Relaxed structures from a DFT study of Nb (Im-3m); in shear on (123) along [-1-11]

They can include metastable forms, forms that only their symmetry keeps from distorting, and reference structures, such as a clean host or a free molecule. Many lattices were held, and may come from another functional.

The crystal (Nb), relaxed in r2SCAN with its shear strain held at 1.4% and its other strains free:
{"group": "P-1", "cell": {"a": 2.829, "b": 2.865, "c": 2.873, "alpha": 109.76, "beta": 109.28, "gamma": 108.92}, "sites": [["Nb", "1a", 0, 0, 0]]}

The crystal (Nb), relaxed in r2SCAN with its shear strain held at 3.5% and its other strains free:
{"group": "P-1", "cell": {"a": 2.771, "b": 2.882, "c": 2.896, "alpha": 110.31, "beta": 108.83, "gamma": 108.19}, "sites": [["Nb", "1a", 0, 0, 0]]}

The crystal (Nb), relaxed in r2SCAN with its shear strain held at 7% and its other strains free:
{"group": "P-1", "cell": {"a": 2.746, "b": 2.84, "c": 2.93, "alpha": 110.5, "beta": 109.58, "gamma": 106.02}, "sites": [["Nb", "1a", 0, 0, 0]]}

The crystal (Nb), relaxed in r2SCAN with its shear strain held at 5.25% and its other strains free:
{"group": "P-1", "cell": {"a": 2.754, "b": 2.864, "c": 2.914, "alpha": 110.45, "beta": 109.13, "gamma": 107.15}, "sites": [["Nb", "1a", 0, 0, 0]]}

The crystal (Nb), relaxed in r2SCAN with its shear strain held at 2.45% and its other strains free:
{"group": "P-1", "cell": {"a": 2.794, "b": 2.88, "c": 2.885, "alpha": 110.09, "beta": 108.93, "gamma": 108.64}, "sites": [["Nb", "1a", 0, 0, 0]]}

The crystal (Nb), relaxed in r2SCAN with its shear strain held at 10.5% and its other strains free:
{"group": "P-1", "cell": {"a": 2.73, "b": 2.818, "c": 2.951, "alpha": 110.83, "beta": 110.37, "gamma": 103.94}, "sites": [["Nb", "1a", 0, 0, 0]]}

The crystal (Nb), relaxed in r2SCAN with its shear strain held at 14% and its other strains free:
{"group": "P-1", "cell": {"a": 2.719, "b": 2.801, "c": 2.969, "alpha": 111.2, "beta": 111.2, "gamma": 101.88}, "sites": [["Nb", "1a", 0, 0, 0]]}

The crystal (Nb), relaxed in r2SCAN with its shear strain held at 17.5% and its other strains free:
{"group": "P-1", "cell": {"a": 2.717, "b": 2.784, "c": 2.988, "alpha": 111.65, "beta": 112.1, "gamma": 99.76}, "sites": [["Nb", "1a", 0, 0, 0]]}

The crystal (Nb), relaxed in r2SCAN with its shear strain held at 24.5% and its other strains free:
{"group": "P-1", "cell": {"a": 2.724, "b": 2.751, "c": 3.038, "alpha": 112.94, "beta": 113.86, "gamma": 95.43}, "sites": [["Nb", "1a", 0, 0, 0]]}

The crystal (Nb), relaxed in r2SCAN with its shear strain held at 22.75% and its other strains free:
{"group": "P-1", "cell": {"a": 2.722, "b": 2.757, "c": 3.025, "alpha": 112.53, "beta": 113.44, "gamma": 96.51}, "sites": [["Nb", "1a", 0, 0, 0]]}

The crystal (Nb), relaxed in r2SCAN with its shear strain held at 21% and its other strains free:
{"group": "P-1", "cell": {"a": 2.72, "b": 2.765, "c": 3.012, "alpha": 112.2, "beta": 113.01, "gamma": 97.59}, "sites": [["Nb", "1a", 0, 0, 0]]}

The crystal (Nb), relaxed in PBEsol with its shear strain held at 1.4% and its other strains free:
{"group": "P-1", "cell": {"a": 2.81, "b": 2.833, "c": 2.843, "alpha": 109.67, "beta": 109.44, "gamma": 108.85}, "sites": [["Nb", "1a", 0, 0, 0]]}

The crystal (Nb), relaxed in PBEsol with its shear strain held at 3.5% and its other strains free:
{"group": "P-1", "cell": {"a": 2.766, "b": 2.832, "c": 2.866, "alpha": 110.07, "beta": 109.26, "gamma": 107.91}, "sites": [["Nb", "1a", 0, 0, 0]]}

The crystal (Nb), relaxed in PBEsol with its shear strain held at 7% and its other strains free:
{"group": "P-1", "cell": {"a": 2.735, "b": 2.805, "c": 2.894, "alpha": 110.34, "beta": 109.85, "gamma": 105.9}, "sites": [["Nb", "1a", 0, 0, 0]]}

The crystal (Nb), relaxed in PBEsol with its shear strain held at 2.45% and its other strains free:
{"group": "P-1", "cell": {"a": 2.788, "b": 2.834, "c": 2.854, "alpha": 109.88, "beta": 109.35, "gamma": 108.39}, "sites": [["Nb", "1a", 0, 0, 0]]}

The crystal (Nb), relaxed in PBEsol with its shear strain held at 2.98% and its other strains free:
{"group": "P-1", "cell": {"a": 2.777, "b": 2.833, "c": 2.86, "alpha": 109.98, "beta": 109.31, "gamma": 108.15}, "sites": [["Nb", "1a", 0, 0, 0]]}

The crystal (Nb), relaxed in PBEsol with its shear strain held at 10.5% and its other strains free:
{"group": "P-1", "cell": {"a": 2.716, "b": 2.791, "c": 2.91, "alpha": 110.71, "beta": 110.55, "gamma": 103.92}, "sites": [["Nb", "1a", 0, 0, 0]]}

The crystal (Nb), relaxed in PBEsol with its shear strain held at 14% and its other strains free:
{"group": "P-1", "cell": {"a": 2.706, "b": 2.775, "c": 2.928, "alpha": 111.09, "beta": 111.34, "gamma": 101.87}, "sites": [["Nb", "1a", 0, 0, 0]]}

The crystal (Nb), relaxed in PBEsol with its shear strain held at 17.5% and its other strains free:
{"group": "P-1", "cell": {"a": 2.7, "b": 2.758, "c": 2.951, "alpha": 111.62, "beta": 112.19, "gamma": 99.75}, "sites": [["Nb", "1a", 0, 0, 0]]}

The crystal (Nb), relaxed in PBEsol with its shear strain held at 24.5% and its other strains free:
{"group": "P-1", "cell": {"a": 2.703, "b": 2.728, "c": 3.001, "alpha": 112.88, "beta": 113.9, "gamma": 95.47}, "sites": [["Nb", "1a", 0, 0, 0]]}

The crystal (Nb), relaxed in PBEsol with its shear strain held at 22.75% and its other strains free:
{"group": "P-1", "cell": {"a": 2.702, "b": 2.734, "c": 2.987, "alpha": 112.5, "beta": 113.46, "gamma": 96.55}, "sites": [["Nb", "1a", 0, 0, 0]]}

The crystal (Nb), relaxed in PBEsol with its shear strain held at 21% and its other strains free:
{"group": "P-1", "cell": {"a": 2.7, "b": 2.741, "c": 2.975, "alpha": 112.17, "beta": 113.04, "gamma": 97.61}, "sites": [["Nb", "1a", 0, 0, 0]]}

The crystal (Nb), relaxed in PBEsol with its shear strain held at 19.25% and its other strains free:
{"group": "P-1", "cell": {"a": 2.7, "b": 2.749, "c": 2.963, "alpha": 111.88, "beta": 112.62, "gamma": 98.68}, "sites": [["Nb", "1a", 0, 0, 0]]}

The crystal (Nb), relaxed in RPBE with its shear strain held at 1.4% and its other strains free:
{"group": "P-1", "cell": {"a": 2.859, "b": 2.883, "c": 2.893, "alpha": 109.68, "beta": 109.44, "gamma": 108.85}, "sites": [["Nb", "1a", 0, 0, 0]]}

The crystal (Nb), relaxed in RPBE with its shear strain held at 3.5% and its other strains free:
{"group": "P-1", "cell": {"a": 2.813, "b": 2.889, "c": 2.914, "alpha": 110.15, "beta": 109.25, "gamma": 107.96}, "sites": [["Nb", "1a", 0, 0, 0]]}

The crystal (Nb), relaxed in RPBE with its shear strain held at 7% and its other strains free:
{"group": "P-1", "cell": {"a": 2.779, "b": 2.864, "c": 2.943, "alpha": 110.49, "beta": 109.79, "gamma": 105.98}, "sites": [["Nb", "1a", 0, 0, 0]]}

The crystal (Nb), relaxed in RPBE with its shear strain held at 10.5% and its other strains free:
{"group": "P-1", "cell": {"a": 2.762, "b": 2.844, "c": 2.963, "alpha": 110.79, "beta": 110.59, "gamma": 103.94}, "sites": [["Nb", "1a", 0, 0, 0]]}

The crystal (Nb), relaxed in RPBE with its shear strain held at 14% and its other strains free:
{"group": "P-1", "cell": {"a": 2.752, "b": 2.828, "c": 2.981, "alpha": 111.22, "beta": 111.38, "gamma": 101.88}, "sites": [["Nb", "1a", 0, 0, 0]]}

The crystal (Nb), relaxed in RPBE with its shear strain held at 17.5% and its other strains free:
{"group": "P-1", "cell": {"a": 2.748, "b": 2.81, "c": 3.003, "alpha": 111.71, "beta": 112.26, "gamma": 99.76}, "sites": [["Nb", "1a", 0, 0, 0]]}

The crystal (Nb), relaxed in RPBE with its shear strain held at 24.5% and its other strains free:
{"group": "P-1", "cell": {"a": 2.752, "b": 2.778, "c": 3.053, "alpha": 112.99, "beta": 113.96, "gamma": 95.47}, "sites": [["Nb", "1a", 0, 0, 0]]}

The crystal (Nb), relaxed in RPBE with its shear strain held at 22.75% and its other strains free:
{"group": "P-1", "cell": {"a": 2.75, "b": 2.786, "c": 3.039, "alpha": 112.6, "beta": 113.53, "gamma": 96.55}, "sites": [["Nb", "1a", 0, 0, 0]]}

The crystal (Nb), relaxed in RPBE with its shear strain held at 21% and its other strains free:
{"group": "P-1", "cell": {"a": 2.748, "b": 2.793, "c": 3.027, "alpha": 112.26, "beta": 113.11, "gamma": 97.62}, "sites": [["Nb", "1a", 0, 0, 0]]}

The crystal (Nb), relaxed in RPBE with its shear strain held at 19.25% and its other strains free:
{"group": "P-1", "cell": {"a": 2.748, "b": 2.801, "c": 3.014, "alpha": 111.96, "beta": 112.68, "gamma": 98.7}, "sites": [["Nb", "1a", 0, 0, 0]]}
